Relaxed crystal structures

YCu3 (Cmcm), relaxed in r2SCAN:
{"group": "Cmcm", "cell": {"a": 4.021, "b": 9.421, "c": 6.744}, "sites": [["Y", "4c", 0, 0.0726, 0.25], ["Cu", "4c", 0, 0.7829, 0.25], ["Cu", "8f", 0, 0.3633, 0.062]]}

IrCu (P4/nmm), relaxed in r2SCAN:
{"group": "P4/nmm", "origin": 2, "cell": {"a": 2.717, "c": 7.024}, "sites": [["Ir", "2c", 0.25, 0.25, 0.129], ["Cu", "2c", 0.25, 0.25, 0.6128]]}

IrCu (R-3m), relaxed in r2SCAN:
{"group": "R-3m", "cell": {"a": 2.673, "c": 12.712}, "sites": [["Ir", "3a", 0, 0, 0], ["Cu", "3b", 0, 0, 0.5]]}

Sc2Cu5Al5 (Pmmm), relaxed in r2SCAN:
{"group": "Pmmm", "cell": {"a": 4.03, "b": 5.162, "c": 8.738}, "sites": [["Sc", "1a", 0, 0, 0], ["Sc", "1g", 0, 0.5, 0.5], ["Cu", "1d", 0.5, 0, 0.5], ["Cu", "2q", 0, 0, 0.3369], ["Cu", "2r", 0, 0.5, 0.1679], ["Al", "1f", 0.5, 0.5, 0], ["Al", "4v", 0.5, 0.2501, 0.2625]]}

Sc2Cu5Al5 (P-6m2), relaxed in r2SCAN:
{"group": "P-6m2", "cell": {"a": 8.386, "c": 8.831}, "sites": [["Sc", "3j", 0.2032, 0.7968, 0], ["Sc", "3k", 0.796, 0.204, 0.5], ["Al", "3j", 0.5619, 0.4381, 0], ["Cu", "3k", 0.434, 0.566, 0.5], ["Al", "6n", 0.1629, 0.8371, 0.3442], ["Al", "6n", 0.8515, 0.1485, 0.1688], ["Cu", "2h", "1/3", "2/3", 0.2499], ["Cu", "2i", "2/3", "1/3", 0.245], ["Cu", "6n", 0.4999, 0.5001, 0.2488], ["Cu", "1a", 0, 0, 0], ["Cu", "1b", 0, 0, 0.5]]}
